Relaxed structures: amorphous SiO2/HfO2 with an oxide layer of 75% Pa and 25% Ta

Each slab has the added oxide between SiO2 below and HfO2 above. Learned potentials melted, quenched and relaxed it. DFT then relaxed only its middle, for up to 12 steps.

A slab (Hf24O116Pa6Si24Ta2), relaxed in r2SCAN:
172
Lattice="10.5 0 0 0 10.5 0 0 0 30" pbc="T T F"
O 7.592 0.254 5.364
O 5.003 0.852 5.354
O 8.409 8.034 5.369
O 2.281 0.068 5.641
O 10.147 10.115 5.59
O 7.334 5.437 5.741
O 4.732 4.597 5.804
O 6.743 2.852 5.91
Si 8.635 9.6 5.891
Si 6.46 1.243 6.024
O 3.147 2.494 6.107
O 2.041 4.934 6.078
Si 3.574 0.929 6.153
O 9.927 5.965 6.174
Si 8.407 6.592 6.2
Si 6.264 4.363 6.359
Si 3.355 4.049 6.492
Si 0.918 10.482 6.539
Si 0.693 5.272 6.945
O 0.814 1.424 7.261
O 8.428 9.501 7.501
O 3.861 0.274 7.628
O 6.341 0.931 7.617
O 0.218 3.897 7.61
O 7.872 6.981 7.692
O 0.94 9.397 7.742
O 5.873 8.886 7.808
O 6.105 4.55 7.991
O 3.555 4.084 8.118
O 1.153 6.205 8.173
Si 7.405 8.448 8.196
Si 5.293 10.36 8.269
Si 0.314 2.493 8.351
O 9.287 2.164 8.744
Si 4.897 4.13 9.032
Si 0.734 9.388 9.357
O 1.188 2.668 9.699
O 5.378 2.757 9.748
Si 1.383 6.664 9.667
O 10.025 10.371 9.735
O 5.163 0.19 9.825
O 7.383 8.496 9.827
O 0.331 7.893 9.887
Si 9.075 1.137 10.043
O 7.491 0.983 10.062
O 2.812 7.294 10.068
O 2.148 9.783 10.092
O 4.643 5.161 10.237
Si 5.993 1.441 10.422
O 1.275 5.314 10.509
Si 1.179 3.766 10.881
Si 3.016 8.662 10.93
O 4.593 8.754 11.16
O 9.394 1.407 11.621
O 2.425 3.337 11.832
O 10.328 3.804 11.762
Si 4.889 5.331 11.836
Pa 6.569 8.493 11.852
O 5.917 1.374 12.032
O 5.911 6.526 12.064
O 5.465 3.952 12.45
O 8.44 7.583 12.351
O 2.35 8.664 12.413
O 3.478 5.556 12.681
Si 9.71 1.114 13.182
Si 2.705 4.223 13.174
O 0.658 0.304 13.267
Si 10.236 4.044 13.358
Ta 5.289 2.376 13.556
Si 9.195 6.963 13.638
O 9.312 5.32 13.678
O 0.21 7.6 13.675
O 5.781 8.95 13.776
O 8.666 0.149 13.945
O 9.801 2.584 13.937
O 1.261 4.37 13.928
Ta 1.309 9.142 13.91
O 4.409 0.856 14.175
O 3.585 3.329 14.213
O 6.561 2.563 14.86
O 8.364 7.48 14.919
O 2.729 9.306 15.169
O 0.277 9.387 15.624
Pa 4.941 9.796 15.574
O 6.39 5.428 15.717
Hf 8.786 9.778 15.799
O 6.894 9.325 16.181
O 2.316 5.392 16.293
O 1.924 1.247 16.497
Pa 2.436 3.217 16.459
Pa 6.618 3.604 16.837
Pa 7.198 6.97 16.774
O 4.859 0.849 16.936
O 8.955 0.817 16.945
O 4.517 3.855 16.937
O 8.429 4.647 16.99
O 5.132 7.782 17.108
O 8.932 8.126 17.245
Hf 1.608 9.859 17.152
O 0.582 3.661 17.258
O 2.359 7.929 17.406
Si 2.054 6.362 17.52
O 0.649 6.258 18.338
O 6.205 5.321 18.416
O 3.092 9.992 18.512
O 0.212 9.804 18.574
O 8.187 2.679 18.721
O 3.01 2.872 18.706
O 3.187 5.999 18.717
Pa 9.751 4.347 18.777
Hf 9.33 0.864 18.917
O 5.646 2.682 18.887
Hf 4.125 8.195 18.888
O 8.53 6.305 18.969
O 5.435 9.714 19.035
Hf 4.447 0.962 19.125
Hf 4.497 4.377 19.216
O 8.205 9.663 19.171
Hf 9.575 8.086 19.259
O 0.284 2.122 19.473
O 5.849 7.591 20.067
O 0.711 4.521 20.333
Hf 7.097 6.05 20.436
Hf 7.04 2.624 20.5
Hf 1.9 2.732 20.459
Hf 1.812 6.323 20.506
Hf 6.797 9.498 20.517
O 0.438 7.649 20.589
O 5.905 0.921 20.666
O 3.262 7.733 20.715
O 3.207 1.208 20.762
O 5.839 4.422 20.759
O 8.441 4.362 20.786
O 8.482 1.087 20.855
O 3.193 4.41 20.859
O 8.264 7.891 20.935
O 2.011 2.674 22.536
O 7.26 2.677 22.547
O 2.009 6.178 22.541
O 2.007 9.669 22.536
O 7.255 9.672 22.549
O 7.256 6.179 22.553
O 4.54 2.673 22.738
O 9.787 2.675 22.742
O 4.539 6.173 22.734
O 9.785 6.175 22.741
O 4.536 9.671 22.743
O 9.783 9.67 22.745
Hf 3.427 0.921 23.02
Hf 8.675 0.922 23.031
Hf 3.425 4.422 23.019
Hf 8.673 4.423 23.034
Hf 3.422 7.921 23.022
Hf 8.669 7.923 23.036
Hf 0.765 2.671 24.125
Hf 6.01 2.671 24.131
Hf 0.76 6.171 24.127
Hf 6.004 6.172 24.134
Hf 0.763 9.669 24.126
Hf 6.008 9.671 24.134
O 2.058 0.919 24.49
O 7.305 0.924 24.502
O 2.058 4.418 24.494
O 7.304 4.42 24.509
O 2.058 7.924 24.5
O 7.305 7.927 24.514
O 4.863 0.923 24.553
O 10.118 0.923 24.554
O 4.862 4.425 24.551
O 10.117 4.425 24.556
O 4.861 7.919 24.553
O 10.116 7.919 24.558

A slab (Hf24O116Pa6Si24Ta2), relaxed in r2SCAN:
172
Lattice="10.5 0 0 0 10.5 0 0 0 30" pbc="T T F"
O 1.678 7.81 5.221
O 2.26 10.498 5.453
O 1.025 2.388 5.663
O 1.518 5.007 5.718
O 9.948 6.637 5.686
O 4.038 8.484 5.873
O 7.526 5.428 5.992
Si 1.042 6.544 6.002
Si 2.509 8.99 5.979
Si 2.102 1.363 6.329
O 3.497 2.172 6.318
O 5.747 3.474 6.393
Si 0.705 3.779 6.438
O 9.637 4.157 6.411
O 5.216 6.1 6.353
O 5.687 0.768 6.478
Si 9.001 5.64 6.54
Si 6.244 4.941 6.839
Si 4.978 2.168 6.933
Si 4.938 7.596 6.881
O 6.199 8.6 7.153
O 2.074 9.091 7.531
O 1.365 6.654 7.601
Si 6.011 10.142 7.62
O 1.629 1.094 7.877
O 0.963 3.523 8.04
O 8.922 6.267 8.032
O 4.189 7.248 8.249
O 7.383 0.137 8.287
O 9.574 1.588 8.337
O 6.573 4.87 8.446
Si 1.471 7.997 8.527
O 4.911 2.234 8.576
O 4.709 10.22 8.645
Si 0.591 2.062 8.68
O 10.448 8.305 8.954
Si 8.236 1.189 9.155
Si 6.015 3.406 9.212
Si 4.097 8.621 9.272
O 7.364 2.545 9.448
Si 9.679 6.804 9.359
O 2.54 8.335 9.752
O 0.162 5.594 9.924
O 0.636 2.693 10.222
O 8.619 0.517 10.538
O 5.251 3.961 10.498
O 2.557 4.523 10.47
O 8.58 7.203 10.458
O 5.035 8.265 10.546
Si 0.937 4.3 10.664
Si 3.928 4.403 11.319
O 4.282 5.923 11.845
Si 5.132 7.304 11.851
Si 8.718 0.03 12.049
Si 8.181 7.509 12.002
O 0.564 4.456 12.235
O 6.656 6.944 12.216
O 7.994 9.108 12.232
O 3.715 3.2 12.399
O 10.286 10.384 12.36
O 2.009 9.211 12.934
O 3.984 0.491 13.024
O 8.053 1.14 13.013
O 9.298 6.894 12.978
O 4.48 8.221 13.083
Si 4.16 2.071 13.471
Si 3.502 9.511 13.496
Si 0.761 10.046 13.577
O 5.743 2.244 13.756
O 2.275 6.085 13.942
Pa 0.239 5.613 14.029
O 1.385 0.885 14.217
Si 7.067 1.416 14.246
O 9.326 4.409 14.628
O 5.198 5.026 14.567
O 10.473 9.183 14.727
O 3.415 2.438 14.861
O 6.629 0.032 14.955
Pa 3.976 6.501 15.12
O 3.416 9.287 15.086
O 7.615 2.498 15.314
Ta 1.62 2.15 15.665
O 1.143 3.991 15.835
O 10.218 1.852 15.965
O 8.044 7.921 16.05
Pa 5.943 3.745 16.27
O 10.472 6.7 16.305
Ta 9.832 8.618 16.431
O 2.544 7.063 16.46
Pa 9.306 3.53 16.67
O 7.643 4.901 16.656
O 4.985 7.873 16.765
Pa 6.711 9.384 16.762
O 4.656 5.364 17
O 8.74 10.098 17.032
Hf 3.119 9.177 17.076
O 4.781 10.383 17.232
O 2.017 1.363 17.273
O 1.084 8.972 17.317
O 4.931 2.506 17.435
O 7.724 2.566 17.81
Pa 1.196 6.656 18.283
O 9.652 7.885 18.54
Hf 4.98 6.683 18.561
O 6.721 7.83 18.632
O 10.206 2.595 18.723
O 3.221 7.825 18.68
O 9.888 5.234 18.756
O 2.669 5.253 18.837
Hf 4.732 1.108 18.911
O 6.708 10.415 18.866
O 2.938 10.286 18.965
O 6.502 5.316 19.056
O 10.052 0.147 19.233
Hf 8.244 6.475 19.24
Hf 1.337 1.251 19.328
Hf 8.308 1.311 19.278
O 3.249 2.307 19.576
O 6.096 2.17 19.928
O 1.209 7.899 20.197
Hf 10.085 3.894 20.433
Hf 10.021 9.077 20.442
Hf 2.84 4.038 20.491
O 4.892 7.772 20.458
Hf 3.074 8.945 20.483
Hf 6.535 9.078 20.478
Hf 6.592 3.921 20.551
O 8.418 2.731 20.678
O 8.28 7.87 20.694
O 1.173 2.669 20.763
O 4.772 10.331 20.847
O 4.713 4.79 20.928
O 8.324 5.223 20.908
O 1.171 5.186 20.981
O 1.354 10.348 20.962
O 8.196 10.407 20.959
O 3.008 3.964 22.608
O 6.511 3.964 22.61
O 10.011 3.966 22.611
O 3.01 9.214 22.597
O 6.507 9.216 22.598
O 10.011 9.219 22.596
O 3.009 1.24 22.792
O 6.51 1.241 22.795
O 10.01 1.245 22.793
O 3.01 6.488 22.803
O 6.511 6.489 22.801
O 10.01 6.491 22.791
Hf 1.259 0.126 23.079
Hf 4.758 0.124 23.078
Hf 8.26 0.127 23.078
Hf 1.259 5.374 23.092
Hf 4.76 5.374 23.093
Hf 8.261 5.373 23.093
Hf 3.01 2.706 24.188
Hf 6.51 2.706 24.19
Hf 10.01 2.707 24.191
Hf 3.01 7.962 24.184
Hf 6.511 7.963 24.184
Hf 10.011 7.961 24.178
O 1.259 9.252 24.55
O 8.256 9.252 24.547
O 1.26 1.557 24.61
O 4.758 1.558 24.608
O 8.26 1.557 24.612
O 1.261 4 24.564
O 4.758 3.999 24.562
O 8.259 3.999 24.566
O 1.255 6.812 24.613
O 4.76 6.813 24.616
O 8.264 6.813 24.613
O 4.758 9.253 24.551

A slab (Hf24O116Pa6Si24Ta2), relaxed in r2SCAN:
172
Lattice="10.5 0 0 0 10.5 0 0 0 30" pbc="T T F"
O 0.426 2.668 5.216
O 3.056 2.138 5.338
O 5.72 2.302 5.281
O 8.345 2.953 5.369
O 6.562 4.777 5.847
Si 6.883 3.196 5.976
Si 4.426 1.811 6.129
Si 9.728 3.36 6.077
Si 1.737 2.535 6.172
O 10.031 4.957 6.202
O 4.343 6.039 6.171
O 3.531 8.483 6.25
O 1.696 6.511 6.35
O 4.562 0.267 6.506
Si 3.181 6.99 6.751
O 1.871 3.975 6.941
Si 5.746 5.693 6.896
Si 0.891 5.282 7.042
O 1.403 1.349 7.248
O 6.633 6.939 7.384
Si 4.098 9.515 7.372
O 4.299 2.592 7.552
O 6.863 2.815 7.571
O 9.836 2.84 7.631
O 9.449 0.381 8.106
Si 0.095 1.511 8.204
O 5.412 4.876 8.257
O 5.341 8.984 8.261
Si 5.512 3.273 8.371
O 3.284 7.019 8.386
O 7.892 8.933 8.433
O 2.936 9.624 8.524
O 0.522 5.616 8.58
Si 6.588 8.017 8.588
Si 8.501 10.181 9.186
Si 2.808 8.22 9.375
O 0.697 1.515 9.759
O 1.294 7.868 9.78
O 7.328 0.563 9.921
O 5.576 2.962 9.926
Si 0.811 6.327 10.025
O 6.287 7.298 9.977
O 9.427 9.575 10.36
O 1.986 5.437 10.709
O 3.717 8.067 10.686
O 10.069 6.536 11.066
Si 5.263 7.905 11.09
O 5.75 9.416 11.318
Si 6.602 0.254 11.374
Si 0.946 1.651 11.398
Si 5.121 2.917 11.464
O 3.585 3.423 11.545
O 0.961 3.244 11.665
Si 2.214 4.267 11.809
O 5.58 1.401 11.87
Si 9.364 10.063 11.875
O 10.151 0.941 12.083
O 2.188 1.047 12.299
O 5.436 6.901 12.325
O 7.863 10.446 12.378
O 5.946 3.84 12.513
Si 9.658 7.148 12.528
O 8.059 7.051 12.643
O 9.938 8.801 12.747
O 2.195 4.943 13.263
Si 6.631 7.133 13.422
O 0.027 6.41 13.657
Si 2.389 0.862 13.976
O 6.211 8.582 13.991
O 3.699 10.441 14.323
Ta 6.066 4.076 14.385
Si 1.172 5.497 14.39
O 1.002 0.176 14.492
O 6.579 5.924 14.468
O 2.616 2.272 14.804
O 5.51 2.199 15.068
O 7.715 3.525 15.062
Pa 9.577 9.974 15.195
O 7.467 0.397 15.271
O 0.49 4.321 15.25
O 4.47 4.498 15.317
O 8.483 8.269 15.332
O 2.07 6.457 15.374
Pa 5.475 9.849 15.469
O 9.68 1.528 16.073
O 0.408 8.564 16.16
Pa 4.002 2.83 16.52
Pa 7.52 2.139 16.686
O 6.104 8.363 16.741
Ta 1.762 7.622 16.828
Pa 0.582 2.929 16.881
O 2.948 9 17.054
O 5.707 0.573 17.222
O 2.313 1.423 17.229
O 5.98 3.421 17.342
O 2.389 4.14 17.3
Hf 8.017 7.957 17.282
O 9.336 6.452 17.4
O 9.032 9.795 17.354
O 9.148 3.582 17.454
O 1.381 6.799 18.51
O 0.314 1.418 18.83
Pa 2.409 0.033 18.927
O 7.673 1.261 18.924
Hf 9.145 5.207 18.887
O 7.276 6.545 18.867
O 4.191 1.268 19.034
O 0.546 4.166 19.118
O 4.133 6.4 19.054
O 7.563 9.118 19.142
O 0.587 9.272 19.103
O 4.125 3.888 19.179
O 4.23 9.255 19.229
Hf 5.873 -0.001 19.345
O 7.517 4.062 19.339
Hf 2.458 5.136 19.332
Hf 9.339 10.427 19.359
Hf 5.782 5.182 19.5
O 9.471 6.664 20.362
O 2.246 1.41 20.623
Hf 0.485 2.642 20.606
Hf 7.574 7.735 20.643
Hf 0.686 7.812 20.581
Hf 4.094 7.779 20.619
Hf 4.087 2.515 20.663
Hf 7.648 2.559 20.669
O 5.903 1.37 20.83
O 9.337 1.352 20.871
O 2.299 6.574 20.85
O 2.332 3.89 21.042
O 5.848 6.583 20.967
O 2.362 9.127 21.006
O 9.338 9.13 21.042
O 5.774 3.885 21.125
O 9.35 3.877 21.098
O 5.917 9.132 21.067
O 0.594 2.738 22.744
O 4.096 2.738 22.741
O 7.603 2.736 22.744
O 0.593 7.99 22.733
O 4.095 7.99 22.734
O 7.599 7.985 22.736
O 0.593 0.017 22.928
O 4.097 0.016 22.93
O 7.596 0.013 22.925
O 0.591 5.264 22.936
O 4.093 5.263 22.937
O 7.596 5.262 22.936
Hf 2.341 4.149 23.227
Hf 9.344 4.145 23.231
Hf 5.844 4.151 23.228
Hf 2.343 9.402 23.214
Hf 5.845 9.399 23.217
Hf 9.345 9.396 23.214
Hf 0.593 1.481 24.323
Hf 4.096 1.485 24.323
Hf 7.597 1.478 24.323
Hf 0.592 6.737 24.32
Hf 4.092 6.738 24.32
Hf 7.594 6.735 24.322
O 2.344 0.335 24.742
O 5.849 0.334 24.746
O 9.343 0.33 24.744
O 2.346 2.776 24.698
O 5.843 2.777 24.697
O 9.345 2.773 24.706
O 5.844 5.59 24.75
O 2.341 8.029 24.686
O 5.84 8.031 24.692
O 9.344 8.028 24.692
O 2.341 5.588 24.75
O 9.342 5.586 24.753

A slab (Hf24O116Pa6Si24Ta2), relaxed in r2SCAN:
172
Lattice="10.5 0 0 0 10.5 0 0 0 30" pbc="T T F"
O 8.34 2.939 5.299
O 9.342 5.638 5.538
O 2.795 9.296 5.729
O 4.373 0.968 5.887
O 0.444 3.66 5.897
O 0.24 7.899 5.862
Si 9.357 4.074 5.985
O 2.63 5.498 6.003
O 7.881 7.636 6.259
O 5.598 9.187 6.309
O 5.832 3.13 6.427
Si 9.432 7.019 6.406
Si 4.148 9.952 6.434
O 2.979 3.093 6.504
Si 1.805 4.212 6.629
O 5.072 6.774 6.597
Si 1.552 8.604 6.602
Si 4.413 2.364 6.735
Si 7.42 2.819 6.707
Si 6.339 7.835 6.873
Si 3.541 6.37 7.052
O 8.438 3.956 7.383
O 2.469 7.542 7.466
O 0.802 9.751 7.465
O 7.462 1.465 7.64
O 9.897 6.681 7.946
O 3.784 10.035 8.027
O 1.189 4.68 8.086
O 4.423 2.023 8.324
O 3.766 5.393 8.326
O 6.7 7.83 8.451
Si 0.62 0.262 8.705
O 9.77 1.144 8.691
O 1.883 1.278 8.705
Si 3.447 0.871 8.888
Si 0.252 5.694 8.947
Si 8.202 1.289 9.095
Si 4.316 5.269 9.829
O 7.549 0.022 9.937
O 5.861 5.733 9.855
O 1.198 6.63 9.922
Si 6.648 7.145 9.898
O 7.962 2.582 9.993
O 0.573 9.868 10.029
O 9.845 4.963 10.102
O 4.001 3.768 10.286
O 3.909 1.024 10.448
O 8.1 6.773 10.444
O 3.633 6.3 10.832
O 6.067 8.381 10.778
Si 4.334 2.462 11.159
Si 8.831 5.566 11.25
Si 2.205 6.94 11.156
O 2.498 8.554 11.244
Si 6.945 9.679 11.208
Si 1.25 9.565 11.446
Si 7.476 2.846 11.516
O 5.87 2.619 11.602
O 7.812 4.407 11.765
O 1.536 0.506 12.133
O 5.952 0.038 12.187
O 8.076 9.155 12.223
O 0.252 8.69 12.326
O 8.218 1.835 12.54
O 3.356 2.489 12.454
O 1.778 6.294 12.587
O 9.334 6.259 12.634
Si 2.537 1.272 13.141
O 9.965 3.676 13.636
Pa 9.272 8.248 13.677
O 3.561 0.221 13.77
Ta 5.464 0.126 13.982
Si 1.786 6.402 14.205
Pa 9.5 1.726 14.297
O 1.641 1.939 14.318
O 9.933 10.273 14.313
O 5.497 1.89 14.675
O 0.366 7.071 14.699
O 3.079 7.218 14.664
O 5.1 8.911 14.659
O 1.656 4.954 14.948
O 8.119 6.914 15.03
O 7.212 10.41 15
O 7.965 3.174 15.133
Pa 9.487 5.018 15.161
Si 4.258 7.849 15.578
Hf 2.106 3.159 15.831
O 5.362 6.742 15.976
O 0.018 3.108 16.108
Pa 6.129 3.316 16.2
O 4.052 3.597 16.308
O 9.028 1.07 16.572
O 7.204 5.032 16.709
Hf 7.135 7.066 16.861
O 3.657 8.556 16.889
O 8.678 8.747 16.889
Ta 7.464 10.382 16.892
O 9.801 5.557 17.018
O 1.892 1.845 17.312
O 6.102 1.235 17.397
O 6.231 8.992 17.468
Pa 10.43 1.931 18.101
O 0.717 10.298 18.545
O 5.868 3.567 18.628
O 0.8 3.852 18.622
O 5.819 6.755 18.682
Hf 4.464 8.524 18.716
O 8.743 3.421 18.817
O 8.367 6.911 18.779
O 0.532 6.982 18.827
O 8.371 10.498 18.788
O 3.313 6.798 18.927
Pa 9.833 8.721 18.852
O 3.672 10.475 18.896
Hf 4.51 1.822 18.983
O 3.386 3.515 18.991
Hf 9.855 5.23 19.095
Hf 4.593 5.178 19.291
O 0.866 1.746 20.182
O 6.038 8.84 20.198
O 6.001 1.583 20.259
Hf 7.328 3.389 20.278
Hf 2.056 10.459 20.27
Hf 1.91 3.518 20.383
Hf 1.915 6.99 20.39
Hf 7.086 6.974 20.365
Hf 7.246 10.49 20.468
O 0.783 8.793 20.552
O 0.752 5.244 20.663
O 6.028 5.169 20.673
O 8.53 5.211 20.749
O 3.295 8.686 20.72
O 3.326 1.706 20.792
O 8.537 8.691 20.781
O 8.439 1.717 20.892
O 3.298 5.216 20.884
O 2.141 3.463 22.481
O 7.392 3.462 22.471
O 2.142 6.962 22.482
O 7.393 6.962 22.471
O 2.141 10.464 22.482
O 7.391 10.464 22.472
O 4.666 3.458 22.677
O 9.919 3.46 22.672
O 4.667 6.957 22.675
O 9.92 6.96 22.67
O 4.666 10.458 22.677
O 9.918 10.458 22.673
Hf 3.553 1.709 22.968
Hf 8.806 1.709 22.956
Hf 3.553 5.208 22.968
Hf 8.806 5.209 22.956
Hf 3.555 8.708 22.967
Hf 8.806 8.708 22.956
Hf 0.888 3.458 24.064
Hf 6.143 3.457 24.058
Hf 0.888 6.958 24.064
Hf 6.142 6.957 24.057
Hf 0.889 10.457 24.064
Hf 6.143 10.457 24.058
O 2.183 1.712 24.441
O 7.436 1.711 24.429
O 2.183 5.208 24.44
O 7.435 5.21 24.427
O 2.183 8.711 24.438
O 7.435 8.71 24.426
O 4.996 1.707 24.489
O 10.242 1.708 24.484
O 4.995 5.208 24.489
O 10.241 5.21 24.486
O 4.995 8.707 24.489
O 10.241 8.707 24.486

A slab (Hf24O116Pa6Si24Ta2), relaxed in r2SCAN:
172
Lattice="10.5 0 0 0 10.5 0 0 0 30" pbc="T T F"
O 6.88 1.986 5.415
O 9.453 3.037 5.404
O 0.9 5.006 5.508
O 8.8 5.603 5.629
O 7.811 8.13 5.65
O 8.746 0.333 5.787
O 3.539 5.602 5.806
O 6.226 5.941 5.908
Si 8.409 1.913 5.99
Si 9.922 4.499 6.024
O 1.839 7.519 6.018
O 4.389 0.881 6.067
O 4.967 3.49 6.113
Si 5.539 1.998 6.337
Si 2.026 5.938 6.271
Si 7.684 6.596 6.251
O 10.185 8.838 6.337
O 2.057 10.131 6.319
Si 4.941 5.082 6.424
Si 8.664 9.329 6.398
Si 1.22 8.806 6.761
Si 3.386 0.126 7.108
O 8.416 2.32 7.561
O 10.035 4.465 7.653
O 3.985 9.291 7.794
O 5.978 1.661 7.883
O 1.813 5.718 7.872
O 7.998 6.759 7.865
O 8.048 9.364 7.918
O 4.933 5.23 8.028
O 3.024 1.074 8.352
O 1.264 8.725 8.383
O 1.68 3.224 8.45
Si 0.859 4.606 8.567
O 5.887 7.891 8.577
Si 7.259 2.281 8.677
Si 7.469 8.053 8.717
Si 4.512 8.521 9.095
Si 2.827 2.402 9.223
O 6.791 3.717 9.265
Si 5.306 4.379 9.337
O 10.236 0.114 9.363
O 4.187 3.233 9.462
O 3.649 7.301 9.728
O 7.766 1.288 9.828
Si 0.66 9.318 9.753
O 0.364 4.749 10.096
O 7.76 8.178 10.292
O 4.822 9.59 10.288
Si 9.22 0.873 10.388
O 5.338 5.362 10.64
O 10.269 8.233 10.566
O 2.327 2.064 10.715
O 9.954 2.249 10.797
O 1.795 9.786 10.811
Si 4.21 6.514 11.047
Si 10.172 3.801 11.227
Si 8.901 8.633 11.367
O 8.958 10.28 11.575
O 8.798 4.423 11.724
O 3.044 5.756 11.8
Si 4.957 9.248 11.876
O 4.992 7.605 11.966
Si 2.037 2.415 12.241
O 0.858 3.604 12.383
Si 2.051 9.933 12.403
O 6.32 2.347 12.536
O 3.641 9.822 12.636
O 6.187 9.934 12.621
O 8.643 7.924 12.774
O 1.648 0.969 12.941
Pa 7.089 4.255 13.032
O 3.137 3.094 13.159
O 1.307 8.89 13.335
Hf 2.396 5.119 13.569
O 8.362 2.588 13.983
O 0.867 6.221 13.977
Pa 6.61 0.945 14.109
O 8.201 5.458 14.337
O 5.84 3.984 14.607
O 3.407 6.66 14.6
Pa 8.118 7.632 14.848
O 4.523 1.276 14.947
O 6.037 7.177 14.852
O 7.623 9.799 14.949
Hf 1.481 7.802 14.991
O 2.186 4.014 15.273
Pa 2.605 1.575 15.444
Si 4.672 6.841 15.688
O 0.719 1.878 15.833
O 10.184 8.26 15.772
O 2.225 9.685 15.913
Pa 8.978 3.038 15.99
O 6.934 2.091 16.088
O 10.306 4.621 16.559
O 4.806 5.485 16.564
Hf 5.642 3.709 16.685
O 4.323 8.091 16.654
O 1.901 6.361 16.835
O 7.513 4.53 16.945
Ta 1.639 4.574 16.995
O 8.185 7.32 17.006
O 3.238 3.221 17.297
O 3.492 0.903 17.518
O 9.077 2.106 17.729
Hf 9.775 8.391 17.847
Pa 3.06 9.334 17.857
O 1.21 8.282 18.386
Hf 7.982 5.811 18.485
O 6.031 3.338 18.712
O 1.07 3.514 18.667
O 6.773 0.458 18.941
O 1.6 0.48 18.97
Ta 2.679 2.184 19.014
O 6.395 6.766 18.965
O 9.736 6.812 19.096
O 9.474 9.866 19.052
Hf 7.737 2.12 19.245
O 4.38 9.237 19.486
O 8.671 4.222 19.623
O 3.316 3.861 19.839
O 3.171 6.992 19.93
O 4.063 1.518 20.137
Hf 1.229 7.164 20.174
Hf 5.567 0.102 20.414
Hf 0.154 0.234 20.391
Hf 5.144 7.252 20.413
O 9.296 1.803 20.488
Hf 5.084 3.588 20.53
Hf 10.437 3.626 20.452
O 1.297 2.04 20.87
O 0.942 5.323 20.945
O 6.467 2.012 21
O 5.878 5.372 20.993
O 6.326 8.824 21.039
O 1.089 8.967 21
O 10.378 0.149 22.622
O 5.129 0.152 22.625
O 5.128 3.649 22.626
O 10.377 3.645 22.618
O 5.128 7.15 22.625
O 10.376 7.148 22.618
O 2.409 0.148 22.817
O 7.658 0.154 22.82
O 2.408 3.651 22.813
O 7.657 3.652 22.819
O 2.407 7.149 22.818
O 7.657 7.153 22.825
Hf 1.293 1.899 23.099
Hf 6.542 1.902 23.109
Hf 1.295 5.398 23.1
Hf 6.545 5.402 23.11
Hf 1.295 8.899 23.101
Hf 6.546 8.903 23.108
Hf 3.881 0.149 24.209
Hf 9.132 0.151 24.208
Hf 3.879 3.649 24.209
Hf 9.133 3.649 24.206
Hf 3.881 7.148 24.21
Hf 9.135 7.149 24.209
O 2.736 1.902 24.625
O 5.178 1.899 24.585
O 7.987 1.903 24.633
O 10.43 1.9 24.578
O 2.736 5.399 24.63
O 5.179 5.401 24.584
O 7.989 5.4 24.636
O 10.431 5.397 24.575
O 2.736 8.9 24.631
O 5.179 8.899 24.581
O 7.989 8.905 24.635
O 10.431 8.895 24.577
